Relaxed surfaces of V2O5 (C2/m)

Miller indices refer to the conventional cell with roughly a = 15.2 Å, b = 3.6 Å, c = 10.1 Å, beta = 110.0°. A slab's termination, or an adsorbate's site, needn't be the most stable one. Unless it was free, the lattice is the bulk crystal's, which may come from another functional.

A (201) slab with H added as an adsorbate (HO60V24, net moment 1 μB), relaxed in r2SCAN+U with the first 28 atoms held:
85
Lattice="7.1454 0 0 -1.7863 14.7397 0 0 0 24.4327" pbc="T T F"
O -0.005 0.4 5.747
O 3.57 0.399 5.745
O -0.004 13.536 6.831
O 3.569 13.534 6.833
V 1.783 14.09 6.905
V 5.354 14.09 6.906
O 1.78 5.381 7.029
O 5.358 5.38 7.031
O 1.783 12.017 7.021
O 5.355 12.017 7.022
O -0.004 9.928 7.354
O 3.569 9.928 7.355
V -0.004 11.706 7.578
V 3.568 11.707 7.58
O 1.783 2.615 7.97
O 5.357 2.614 7.97
O 1.782 8.021 8.117
O 5.355 8.022 8.118
V 1.783 6.075 8.423
V 5.356 6.073 8.424
O -0.006 0.14 8.476
O 3.571 0.141 8.475
V -0.004 8.549 8.478
V 3.568 8.55 8.478
O -0.004 6.556 8.714
O 3.569 6.555 8.71
O -0.004 11.956 9.119
O 3.568 11.956 9.12
V 1.788 2.853 9.51
V 5.351 2.852 9.51
O 1.78 4.706 9.654
O 5.358 4.705 9.655
O -0.004 9.165 9.905
O 3.568 9.166 9.904
O 3.569 2.646 10
O -0.004 2.665 10.057
V 3.569 0.384 10.246
O 1.78 0.947 10.227
O 5.358 0.947 10.229
V -0.004 0.358 10.255
O 1.782 13.695 10.91
O 5.356 13.654 10.879
O 1.805 6.944 10.998
O 5.331 6.944 10.999
O 3.568 4.936 11.686
O -0.004 5.001 11.705
V 1.781 5.522 11.674
V 5.355 5.522 11.676
O 1.788 3.236 11.876
O 5.349 3.236 11.877
O -0.003 11.455 12.049
O 3.568 11.455 12.049
O -0.003 1.115 12.252
O 3.569 1.182 12.256
V -0.004 3.02 12.268
V 3.568 3.043 12.391
O -0.005 8.664 12.843
O 3.569 8.668 12.844
O -0.003 14.071 13.232
O 3.569 14.072 13.232
O 1.799 5.786 13.443
O 5.338 5.785 13.444
V -0.003 12.073 13.474
V 3.569 12.074 13.474
V 1.783 14.56 13.5
V 5.356 14.561 13.507
O 1.782 12.613 13.827
O 5.355 12.614 13.828
O 3.568 3.283 13.931
O -0.003 3.308 14.012
V -0.005 8.917 14.383
V 3.568 8.919 14.384
H -0.003 2.554 14.626
O -0.006 10.701 14.602
O 3.57 10.703 14.604
O 3.569 0.533 14.885
O -0.003 0.576 14.888
O 1.781 8.612 14.938
O 5.355 8.61 14.94
V 1.783 6.528 15.03
V 5.353 6.528 15.031
O -0.004 7.087 15.127
O 3.568 7.092 15.129
O 1.787 5.444 16.16
O 5.35 5.447 16.163
